Relaxed structures from a DFT study of these cases:
- N on O's site near the interface of amorphous Al2O3 on amorphous InGaZnO4
- N on O's site with added H near the interface of amorphous Al2O3 on amorphous InGaZnO4

They can include metastable forms and reference structures, such as a clean host or a free molecule. Learned potentials proposed many of the starting structures, and made any amorphous part.

A periodic cell (Al52Ga20In20NO157Zn20, charge +2, net moment 1 μB), relaxed in r2SCAN:
270
Lattice="11 0 0 0 11 0 0 0 25.6374" pbc="T T T"
Ga 8.272 3.725 0.103
O 7.58 9.461 0.205
O 0.281 9.894 0.225
In 2.603 3.965 0.495
Zn 6.827 0.138 0.732
Zn 3.509 0.55 0.683
O 5.732 7.186 0.667
In 9.418 9.079 1.04
Ga 5.7 5.298 1.086
In 3.609 7.533 1.069
O 1.421 7.718 1.128
O 5.802 3.212 1.163
O 8.999 5.202 1.172
In 0.02 6.136 1.214
O 3.85 5.4 1.319
Zn 0.099 2.869 1.61
O 9.14 3.003 1.622
O 3.345 9.822 1.603
O 0.27 0.956 1.692
O 3.01 2.2 1.658
Zn 1.47 9.634 1.823
O 0.954 4.459 2.207
O 5.772 0.279 2.383
O 9.65 7.498 2.511
O 8.775 10.577 2.458
Ga 5.829 2.119 2.575
O 6.406 5.54 2.868
Zn 8.44 5.826 3.044
Ga 10.351 0.258 3.111
O 4.313 7.702 3.084
Ga 2.858 2.026 3.47
O 0.403 9.706 3.481
In 4.262 9.881 3.508
Zn 8.914 2.878 3.582
O 7.245 2.046 3.735
O 1.057 6.692 3.674
O 4.624 2.671 3.897
Zn 4.997 4.695 3.987
Ga 1.349 4.857 4.003
Ga 10.742 7.953 3.954
In 7.377 10.909 4.137
O 2.893 0.36 4.19
Zn 2.88 7.102 4.239
O 9.399 4.56 4.291
In 6.036 7.324 4.292
O 1.64 3.001 4.395
O 10.129 1.459 4.484
O 6.021 9.387 4.49
O 3.217 5.18 4.59
O 7.941 6.871 4.975
Zn 1.584 10.162 5.045
O 2.943 8.812 5.111
Ga 5.683 2.432 5.539
O 6.195 4.217 5.528
O 8.787 10.078 5.478
Zn 0.152 2.951 5.699
O 10.654 8.109 5.747
O 6.594 0.92 5.918
O 0.867 4.927 5.93
In 8.31 4.974 5.995
O 5.061 6.802 6.113
In 2.794 4.086 6.443
In 9.783 0.549 6.513
O 4.125 2.354 6.611
In 8.68 8.237 6.565
Zn 0.283 6.551 6.76
O 0.848 10.746 6.751
In 3.878 8.282 6.904
O 9.718 2.638 7.024
Zn 2.724 0.931 7.076
O 1.503 2.544 7.21
Zn 5.671 5.374 7.343
O 4.155 10.39 7.273
O 9.393 6.31 7.402
O 1.736 7.701 7.615
In 6.367 10.819 7.634
O 7.03 8.806 7.727
O 7.432 4.412 7.802
Ga 0.828 9.317 7.953
O 4.03 4.51 8.102
O 8.431 0.409 8.153
In 8.079 2.543 8.531
O 6.065 1.847 8.644
Ga 4.4 2.676 8.581
O 10.123 9.055 8.636
In 0.226 3.051 8.817
Zn 8.519 5.513 9.044
O 4.197 8.297 9.008
O 3.329 1.131 9.098
O 5.957 6.095 9.235
Ga 3.892 10.203 9.168
O 1.985 9.751 9.411
O 10.947 1.091 9.491
Zn 2.25 7.549 9.555
In 6.313 8.127 9.569
O 9.425 3.808 9.663
O 5.711 10.337 9.795
O 1.685 3.888 10.017
In 9.355 10.933 10.021
Zn 1.65 0.55 10.096
Ga 9.982 7.906 10.143
Ga 4.673 5.232 10.218
O 8.295 7.092 10.221
O 4.532 3.368 10.408
O 0.475 6.908 10.367
Zn 6.102 1.222 10.547
O 8.045 1.506 10.588
O 3.201 6.343 10.708
Ga 2.862 3.015 11.222
O 9.753 9.365 11.314
In 1.149 5.303 11.597
O 2.185 1.388 11.707
In 9.168 2.835 11.752
Ga 4.251 7.385 11.916
N 3.437 9.285 11.854
O 5.448 5.889 11.951
Zn 7.542 6.283 11.966
O 5.855 8.481 12.073
O 5.229 1.152 12.246
O 10.959 3.632 12.273
O 8.13 4.546 12.4
Zn 5.117 10.28 12.45
O 2.81 4.254 12.553
O 10.103 1.03 12.737
Ga 0.914 1.29 13.027
Ga 9.788 8.973 13.121
O 8.305 7.755 13.213
Zn 4.373 4.843 13.406
O 0.536 8.298 13.424
Ga 2.233 9.175 13.371
O 3.263 7.396 13.457
O 0.514 5.634 13.616
Ga 5.946 2.007 13.687
O 7.796 2.175 13.743
Ga 6.734 8.426 13.865
O 1.506 10.793 13.942
O 5.878 3.814 13.987
Al 0.05 4.002 14.072
Al 7.747 4.068 14.055
O 6.301 10.197 14.102
O 0.973 2.513 14.344
Al 0.614 6.991 14.644
O 9.482 9.936 14.631
In 9.322 1.066 14.791
O 9.42 3.805 14.848
O 7.449 5.604 15.022
O 3.118 9.256 15.095
O 4.132 5.724 15.284
Al 3.663 7.542 15.339
O 5.717 7.629 15.254
O 5.324 1.454 15.376
O 10.208 7.255 15.648
O 1.99 6.795 15.68
Al 1.961 10.472 15.677
Al 6.2 10.947 15.705
O 3.079 3.427 15.814
Al 5.821 5.718 15.834
Al 8.64 6.499 16.046
Al 1.411 2.542 16.082
O 0.669 4.291 16.056
Al 2.448 5.07 16.057
Al 9.832 8.995 16.124
O 7.84 0.323 16.244
O 2.272 1.033 16.317
O 8.163 8.255 16.337
Al 4.595 2.775 16.402
O 0.487 9.687 16.37
O 10.534 1.885 16.479
Al 9.802 3.58 16.671
O 5.74 4.123 16.756
O 5.533 9.765 16.814
Al 6.512 8.232 16.963
O 8.913 5.154 17.189
O 8.06 2.82 17.252
O 3.952 7.684 17.291
O 6.637 6.405 17.38
Al 7.268 4.337 17.627
O 2.736 10.182 17.687
Al 7.9 1.167 17.793
O 2.518 5.239 17.83
O 4.301 1.96 17.924
Al 4.193 9.329 17.865
Al 2.643 1.079 18.148
O 1.542 2.602 18.062
Al 0.995 9.601 18.078
Al 2.737 6.89 18.344
O 10.315 3.524 18.493
O 10.166 9.101 18.498
Al 10.886 1.803 18.641
Al 1.162 4.323 18.632
O 1.375 7.963 18.553
O 6.482 0.544 18.663
O 6.755 8.516 18.735
O 0.874 0.219 18.832
O 9.323 0.825 18.769
O 0.119 5.754 18.886
Al 9.46 5.049 19.223
Al 7.213 6.795 19.157
O 7.458 4.763 19.336
O 8.95 6.842 19.335
Al 10.697 7.444 19.256
Al 5.111 1.526 19.462
O 4.564 9.37 19.647
Al 9.478 10.297 19.638
Al 6.39 9.991 19.806
O 3.37 0.888 19.885
O 3.475 6.752 19.947
O 1.893 4.257 20.332
O 5.964 2.845 20.423
O 5.963 6.421 20.373
O 0.449 1.924 20.453
O 8.003 10.176 20.521
Al 0.96 0.207 20.721
Al 4.851 7.784 20.75
Al 6.153 4.657 20.781
O 2.063 9.772 20.845
O 5.609 0.386 20.923
O 9.772 4.684 20.947
O 0.125 7.487 20.976
Al 3.746 10.47 20.96
Al 2.96 5.485 21.06
O 10.448 10.345 21.066
Al 1.303 3.019 21.468
O 6.194 8.812 21.491
O 4.385 4.583 21.652
Al 6.572 1.742 21.751
Al 0.068 5.791 21.798
Al 1.667 8.172 21.759
O 3.618 8.274 22.002
Al 7.619 9.59 22.135
O 1.842 6.299 22.151
O 8.236 2.305 22.256
O 7.187 4.833 22.297
Al 8.874 4.157 22.398
O 0.985 0.45 22.545
O 2.691 2.441 22.483
O 0.477 4.006 22.636
O 3.869 10.938 22.767
Al 4.135 3.357 22.906
Al 10.617 10.201 22.852
O 9.074 9.051 22.983
O 7.099 0.101 23.106
O 5.596 2.354 23.128
O 9.822 5.986 23.055
Al 2.455 0.852 23.309
O 0.768 8.829 23.275
O 5.049 6.476 23.607
Al 4.153 7.936 23.625
Al 6.587 5.761 23.687
Al 5.36 10.848 23.731
Al 8.452 1.349 23.766
Al 9.305 7.455 23.768
O 9.937 0.442 24.158
O 9.306 3.688 24.17
O 7.607 7.14 24.205
O 5.381 9.142 24.243
Al 0.087 3.945 24.318
O 4.054 3.46 24.675
O 2.848 8.064 24.767
O 2.122 0.541 24.97
Al 5.683 2.622 25.034
Al 1.059 8.378 25.008
O 6.675 4.617 25.09
O 5.194 0.796 25.245
O 7.514 1.948 25.188
O 1.005 5.124 25.245
Al 6.564 8.201 25.178
O 0.511 2.548 25.303
O 10.27 7.625 25.262
Al 0.386 0.725 25.453

A periodic cell (Al52Ga20In20NO157Zn20, charge +3), relaxed in r2SCAN:
270
Lattice="11 0 0 0 11 0 0 0 25.6374" pbc="T T T"
O 7.575 9.485 0.24
O 0.283 9.919 0.247
Ga 8.293 3.752 0.284
In 2.583 3.946 0.52
Zn 6.936 0.248 0.69
Zn 3.557 0.535 0.692
O 5.705 7.183 0.667
Ga 5.693 5.294 1.09
O 8.985 5.304 1.11
In 3.579 7.512 1.087
O 1.398 7.724 1.147
In 9.416 9.092 1.055
O 5.85 3.233 1.183
In 10.971 6.141 1.174
O 3.842 5.385 1.353
O 9.104 2.718 1.623
Zn 0.018 2.886 1.646
O 3.355 9.819 1.633
O 3.096 2.188 1.673
O 0.41 0.967 1.751
Zn 1.475 9.648 1.841
O 0.945 4.465 2.19
O 5.842 0.289 2.38
O 9.65 7.532 2.529
O 8.805 10.615 2.464
Ga 5.798 2.123 2.579
O 6.403 5.542 2.882
Zn 8.46 5.808 2.964
Ga 10.384 0.29 3.103
O 4.318 7.688 3.098
Ga 2.852 2.001 3.466
Zn 8.871 2.853 3.528
O 0.41 9.716 3.502
In 4.282 9.875 3.524
O 1.057 6.692 3.713
O 7.158 2.119 3.841
O 4.602 2.689 3.908
Zn 4.979 4.694 3.967
Ga 1.339 4.852 3.989
Ga 10.743 7.964 3.96
In 7.387 10.912 4.118
O 9.399 4.535 4.243
Zn 2.879 7.096 4.238
O 2.93 0.362 4.261
In 6.059 7.313 4.286
O 1.639 2.996 4.375
O 10.116 1.458 4.502
O 6.044 9.373 4.482
O 3.212 5.178 4.601
O 7.958 6.864 4.986
Zn 1.595 10.128 5.046
O 2.962 8.79 5.124
Ga 5.742 2.411 5.487
O 8.787 10.053 5.466
O 6.178 4.237 5.562
Zn 0.144 2.925 5.666
O 10.676 8.109 5.765
O 6.606 0.882 5.93
O 0.865 4.894 5.931
In 8.352 4.972 5.953
O 5.086 6.783 6.126
In 2.804 4.043 6.414
In 9.792 0.518 6.493
O 4.163 2.336 6.592
In 8.692 8.221 6.556
Zn 0.315 6.536 6.736
O 0.864 10.726 6.756
In 3.879 8.228 6.927
Zn 2.751 0.892 6.983
O 9.738 2.612 7.04
O 1.523 2.506 7.178
O 4.165 10.334 7.246
Zn 5.717 5.336 7.301
O 9.426 6.278 7.383
O 1.761 7.677 7.622
In 6.383 10.776 7.625
O 7.061 8.772 7.745
O 7.468 4.394 7.774
Ga 0.846 9.293 7.946
O 8.448 0.379 8.139
O 4.058 4.471 8.11
In 8.075 2.502 8.523
Ga 4.407 2.588 8.54
O 6.081 1.806 8.645
O 10.143 9.037 8.63
In 0.22 3.006 8.765
Zn 8.567 5.473 9.01
O 3.307 1.077 9.052
O 4.204 8.269 9.066
Ga 3.899 10.184 9.126
O 5.938 6.065 9.185
O 1.998 9.71 9.436
O 10.938 1.082 9.526
Zn 2.248 7.558 9.586
In 6.364 8.116 9.591
O 9.426 3.774 9.66
O 5.699 10.323 9.76
O 1.667 3.826 10.008
Ga 4.599 5.115 10.039
In 9.346 10.905 10.002
Zn 1.648 0.527 10.062
Ga 9.989 7.877 10.116
O 8.336 7.021 10.184
O 4.498 3.266 10.37
O 0.483 6.885 10.352
Zn 6.094 1.129 10.567
O 8.031 1.473 10.581
O 3.192 6.266 10.67
Ga 2.858 2.952 11.2
O 9.708 9.33 11.29
In 1.109 5.249 11.534
O 2.185 1.326 11.715
In 9.133 2.816 11.737
Ga 4.426 7.237 11.717
O 5.43 5.63 11.84
O 6.062 8.198 11.833
Zn 7.513 6.28 11.913
O 5.208 1.107 12.266
O 10.954 3.571 12.276
O 8.154 4.563 12.401
N 3.476 8.916 12.391
O 2.79 4.212 12.542
O 10.07 1.039 12.725
Zn 4.822 10.295 12.676
Ga 0.861 1.383 12.991
Ga 9.696 8.943 13.089
Zn 4.392 4.762 13.347
O 8.3 7.696 13.261
O 3.768 7.684 13.383
O 0.462 8.29 13.398
Ga 1.982 9.339 13.408
O 0.463 5.647 13.526
Ga 5.963 1.983 13.665
O 7.807 2.183 13.734
Ga 6.67 8.374 13.754
O 5.89 3.792 13.979
O 1.356 10.91 14.03
Al 0.042 4.035 14.084
Al 7.751 4.079 14.055
O 6.245 10.135 14.074
O 1.027 2.581 14.319
Al 0.57 6.97 14.597
O 9.449 9.934 14.585
In 9.318 1.054 14.781
O 9.414 3.841 14.842
O 7.435 5.603 15.025
O 2.952 9.256 15.088
O 4.146 5.769 15.183
Al 3.681 7.612 15.321
O 5.751 7.652 15.276
O 5.328 1.443 15.36
O 2.018 6.801 15.512
O 10.205 7.252 15.633
Al 6.197 10.925 15.68
O 3.098 3.46 15.805
Al 5.809 5.75 15.825
Al 1.903 10.511 15.759
O 0.679 4.343 15.999
Al 2.467 5.107 16.003
Al 8.629 6.509 16.038
Al 1.421 2.588 16.073
Al 9.809 8.999 16.061
O 7.833 0.321 16.225
O 2.279 1.082 16.331
O 10.534 1.923 16.412
Al 4.602 2.775 16.394
O 8.189 8.26 16.384
O 0.405 9.737 16.422
Al 9.768 3.589 16.662
O 5.724 4.146 16.738
O 5.509 9.773 16.806
Al 6.523 8.252 16.963
O 8.047 2.837 17.227
O 8.909 5.174 17.192
O 3.911 7.71 17.256
O 6.626 6.414 17.387
Al 7.251 4.361 17.619
O 2.696 10.196 17.668
Al 7.894 1.179 17.778
O 2.48 5.291 17.782
O 4.305 1.984 17.929
Al 4.166 9.351 17.861
O 1.528 2.643 18.055
Al 0.948 9.624 18.127
Al 2.637 1.121 18.161
Al 2.726 6.919 18.343
O 10.306 3.549 18.477
O 6.482 0.56 18.647
Al 1.167 4.354 18.633
O 1.353 7.974 18.556
O 10.177 9.131 18.623
Al 10.889 1.839 18.689
O 6.742 8.528 18.736
O 9.328 0.859 18.758
O 0.877 0.261 18.852
O 0.111 5.773 18.933
Al 9.435 5.058 19.229
Al 7.193 6.809 19.165
O 7.459 4.765 19.334
Al 10.674 7.473 19.281
O 8.938 6.852 19.354
Al 5.124 1.554 19.473
O 4.536 9.377 19.635
Al 9.464 10.356 19.687
Al 6.376 10.004 19.806
O 3.337 0.935 19.885
O 3.468 6.765 19.933
O 1.9 4.276 20.328
O 5.947 6.416 20.373
O 0.446 1.963 20.472
O 5.985 2.833 20.467
O 7.98 10.226 20.536
Al 0.974 0.238 20.745
Al 6.151 4.648 20.803
Al 4.846 7.798 20.752
O 5.557 0.385 20.882
O 2.074 9.793 20.856
O 9.762 4.712 20.956
O 0.113 7.492 21.014
Al 3.764 10.529 20.952
Al 2.966 5.504 21.053
O 10.445 10.403 21.106
Al 1.326 3.038 21.485
O 6.19 8.816 21.468
O 4.377 4.607 21.659
Al 6.59 1.68 21.83
Al 0.046 5.776 21.84
Al 1.682 8.223 21.797
O 3.609 8.237 22.024
O 1.813 6.318 22.127
Al 7.588 9.639 22.157
O 8.26 2.351 22.256
O 7.183 4.871 22.313
Al 8.853 4.189 22.401
O 2.704 2.477 22.508
O 1.005 0.496 22.555
O 0.472 4.024 22.644
O 3.871 10.948 22.77
Al 4.147 3.395 22.939
Al 10.606 10.265 22.894
O 6.987 0.127 23.028
O 9.06 9.092 23
O 5.613 2.419 23.145
O 9.776 5.96 23.094
Al 2.478 0.876 23.327
O 0.768 8.877 23.284
O 5.023 6.445 23.639
Al 6.585 5.771 23.725
Al 4.15 7.924 23.654
Al 9.275 7.479 23.777
Al 5.35 10.84 23.759
Al 8.696 1.714 23.872
O 9.998 0.536 24.202
O 9.325 3.548 24.2
O 7.58 7.176 24.212
Al 0.114 3.941 24.339
O 5.364 9.133 24.266
O 4.061 3.487 24.707
O 2.829 8.056 24.779
O 2.158 0.538 24.985
Al 5.711 2.65 25.034
Al 1.047 8.402 25.023
O 6.701 4.618 25.109
O 7.515 1.97 25.2
O 1.008 5.155 25.225
O 10.273 7.665 25.24
Al 6.56 8.23 25.219
O 5.206 0.818 25.251
O 0.593 2.58 25.351
Al 0.449 0.748 25.51

A periodic cell (Al52Ga20In20NO157Zn20, charge +1, net moment 2 μB), relaxed in r2SCAN:
270
Lattice="11 0 0 0 11 0 0 0 25.6374" pbc="T T T"
O 7.574 9.48 0.23
O 0.279 9.917 0.247
Ga 8.3 3.749 0.313
In 2.577 3.95 0.5
Zn 6.939 0.252 0.671
Zn 3.548 0.541 0.678
O 5.705 7.189 0.665
Ga 5.697 5.303 1.076
O 8.971 5.326 1.094
In 3.578 7.51 1.085
O 1.391 7.718 1.14
In 9.412 9.085 1.056
O 5.854 3.229 1.177
In 10.951 6.14 1.163
O 3.844 5.382 1.335
O 3.089 2.2 1.649
O 9.088 2.66 1.612
Zn 10.992 2.895 1.641
O 3.348 9.818 1.607
O 0.417 0.972 1.747
Zn 1.47 9.641 1.841
O 0.934 4.476 2.188
O 5.839 0.285 2.36
O 9.651 7.537 2.542
O 8.806 10.592 2.477
Ga 5.806 2.117 2.573
O 6.401 5.556 2.869
Zn 8.454 5.807 2.949
Ga 10.379 0.301 3.09
O 4.299 7.7 3.097
Ga 2.848 2.019 3.443
Zn 8.863 2.874 3.51
O 0.411 9.726 3.505
In 4.284 9.883 3.494
O 1.065 6.715 3.733
O 7.162 2.101 3.835
O 4.601 2.685 3.893
Zn 4.983 4.695 3.957
Ga 1.347 4.872 3.979
Ga 10.743 7.978 3.975
In 7.386 10.918 4.128
O 2.925 0.367 4.196
O 9.367 4.549 4.258
Zn 2.884 7.122 4.289
In 6.041 7.321 4.286
O 1.641 3.008 4.367
O 10.116 1.46 4.497
O 6.035 9.385 4.472
O 3.214 5.188 4.593
O 7.933 6.895 5.011
Zn 1.608 10.177 5.035
O 2.973 8.836 5.149
Ga 5.736 2.425 5.487
O 6.166 4.243 5.535
O 8.767 10.06 5.493
Zn 0.138 2.945 5.658
O 10.667 8.13 5.781
O 6.592 0.891 5.939
O 0.86 4.901 5.919
In 8.293 4.991 5.957
O 5.065 6.827 6.129
In 2.803 4.058 6.405
In 9.791 0.53 6.49
O 4.153 2.344 6.591
In 8.673 8.234 6.591
Zn 0.289 6.532 6.73
O 0.858 10.738 6.749
In 3.899 8.298 6.945
O 9.75 2.612 7.037
Zn 2.743 0.913 7.066
O 1.52 2.521 7.18
Zn 5.672 5.364 7.316
O 4.179 10.393 7.333
O 9.406 6.3 7.393
O 1.76 7.667 7.616
In 6.375 10.815 7.663
O 7.446 4.404 7.782
O 7.035 8.808 7.797
Ga 0.821 9.273 7.902
O 8.445 0.402 8.144
O 4.028 4.503 8.1
In 8.102 2.54 8.505
Ga 4.402 2.656 8.532
O 6.08 1.852 8.627
O 10.122 9.028 8.614
In 0.241 3.029 8.781
Zn 8.542 5.497 9.018
O 3.312 1.138 9.109
O 4.191 8.325 9.077
O 5.952 6.091 9.22
Ga 3.893 10.229 9.236
O 1.959 9.728 9.381
O 10.94 1.099 9.531
Zn 2.262 7.546 9.563
In 6.298 8.114 9.626
O 9.45 3.803 9.651
O 5.715 10.374 9.885
O 1.693 3.874 9.996
In 9.345 10.921 10.001
Zn 1.63 0.503 10.107
Ga 9.99 7.883 10.117
Ga 4.67 5.184 10.152
O 8.314 7.052 10.221
O 4.541 3.326 10.376
O 0.494 6.899 10.367
Zn 6.097 1.351 10.543
O 8.053 1.512 10.571
O 3.239 6.336 10.714
Ga 2.868 2.977 11.182
O 9.744 9.348 11.283
In 1.144 5.271 11.575
O 2.174 1.37 11.706
In 9.197 2.812 11.729
N 3.223 9.82 11.776
O 5.498 5.72 11.956
Zn 7.584 6.226 11.953
Ga 4.328 7.146 12.022
O 5.734 8.416 11.987
O 5.239 1.204 12.236
Zn 5.188 10.309 12.206
O 10.976 3.609 12.27
O 8.148 4.497 12.405
O 2.817 4.222 12.516
O 10.103 1.017 12.732
Ga 0.911 1.275 13.035
Ga 9.762 8.947 13.084
O 8.25 7.759 13.155
Ga 2.206 9.174 13.335
O 3.26 7.505 13.402
O 0.512 8.279 13.393
Zn 4.357 4.677 13.451
O 0.524 5.616 13.591
Ga 5.973 1.956 13.709
O 7.815 2.143 13.759
Ga 6.672 8.421 13.799
O 5.9 3.761 14.037
O 6.282 10.191 14.034
O 1.449 10.777 13.968
Al 0.06 3.99 14.072
Al 7.759 4.035 14.062
O 0.993 2.509 14.338
Al 0.608 6.975 14.615
O 9.461 9.912 14.589
In 9.331 1.038 14.789
O 9.43 3.8 14.844
O 7.447 5.585 15.008
O 3.086 9.251 15.086
O 4.127 5.712 15.249
O 5.708 7.615 15.215
Al 3.642 7.535 15.29
O 5.324 1.419 15.389
O 1.982 6.779 15.649
O 10.187 7.23 15.602
Al 1.938 10.453 15.691
Al 6.198 10.903 15.667
O 3.09 3.416 15.806
Al 5.814 5.698 15.816
O 0.675 4.283 16.037
Al 8.623 6.481 16.045
Al 1.413 2.532 16.08
Al 2.449 5.062 16.05
Al 9.816 8.971 16.065
O 7.837 0.284 16.226
O 2.264 1.02 16.32
O 8.166 8.241 16.338
Al 4.598 2.749 16.411
O 0.446 9.674 16.384
O 10.532 1.875 16.461
Al 9.794 3.562 16.665
O 5.729 4.113 16.763
O 5.52 9.737 16.785
Al 6.507 8.217 16.949
O 8.053 2.794 17.227
O 8.904 5.134 17.181
O 3.939 7.663 17.267
O 6.636 6.396 17.354
Al 7.263 4.309 17.624
O 2.713 10.16 17.678
Al 7.89 1.138 17.776
O 2.507 5.231 17.822
Al 4.176 9.309 17.844
O 4.292 1.95 17.937
O 1.533 2.601 18.054
Al 0.968 9.587 18.096
Al 2.63 1.068 18.155
Al 2.731 6.881 18.339
O 10.304 3.515 18.486
O 6.472 0.525 18.641
Al 10.879 1.797 18.649
Al 1.155 4.319 18.638
O 1.365 7.947 18.555
O 10.176 9.097 18.571
O 6.742 8.499 18.718
O 0.871 0.219 18.83
O 9.318 0.817 18.759
O 0.108 5.749 18.881
Al 9.45 5.044 19.215
Al 7.197 6.781 19.151
O 7.457 4.74 19.327
O 8.934 6.83 19.322
Al 10.685 7.438 19.278
Al 5.114 1.514 19.477
O 4.541 9.343 19.626
Al 9.467 10.307 19.666
Al 6.372 9.968 19.798
O 3.33 0.89 19.889
O 3.457 6.74 19.945
O 1.878 4.253 20.339
O 0.444 1.929 20.447
O 5.943 6.388 20.351
O 5.988 2.801 20.458
O 7.982 10.183 20.519
Al 0.969 0.21 20.724
Al 4.84 7.765 20.747
Al 6.147 4.623 20.793
O 2.057 9.761 20.847
O 5.558 0.351 20.88
O 9.769 4.709 20.944
O 0.101 7.479 21.004
Al 3.75 10.472 20.952
Al 2.949 5.481 21.066
O 10.438 10.381 21.09
Al 1.3 3.01 21.477
O 6.194 8.78 21.459
O 4.376 4.576 21.639
Al 6.596 1.657 21.825
Al 0.054 5.787 21.819
Al 1.656 8.178 21.777
O 3.61 8.25 22.01
Al 7.584 9.616 22.145
O 1.824 6.288 22.161
O 8.263 2.341 22.255
O 7.186 4.858 22.303
Al 8.869 4.196 22.393
O 0.998 0.479 22.537
O 2.692 2.463 22.501
O 0.441 3.987 22.64
O 3.862 10.935 22.764
Al 4.142 3.375 22.923
Al 10.604 10.248 22.878
O 6.978 0.103 23.012
O 9.056 9.081 22.997
O 5.608 2.402 23.132
O 9.783 5.942 23.095
Al 2.467 0.862 23.311
O 0.764 8.864 23.28
O 5.024 6.44 23.609
Al 4.143 7.911 23.639
Al 6.579 5.762 23.712
Al 5.343 10.831 23.748
Al 9.277 7.465 23.768
Al 8.708 1.727 23.876
O 10 0.534 24.196
O 9.317 3.543 24.209
O 7.579 7.168 24.199
Al 0.103 3.941 24.335
O 5.359 9.125 24.256
O 4.06 3.482 24.692
O 2.83 8.051 24.775
O 2.147 0.537 24.972
Al 5.715 2.65 25.023
Al 1.046 8.399 25.017
O 6.696 4.609 25.099
O 5.197 0.814 25.237
O 7.505 1.956 25.184
O 1.001 5.154 25.218
O 10.268 7.666 25.235
Al 6.557 8.223 25.207
O 0.588 2.582 25.35
Al 0.443 0.749 25.509
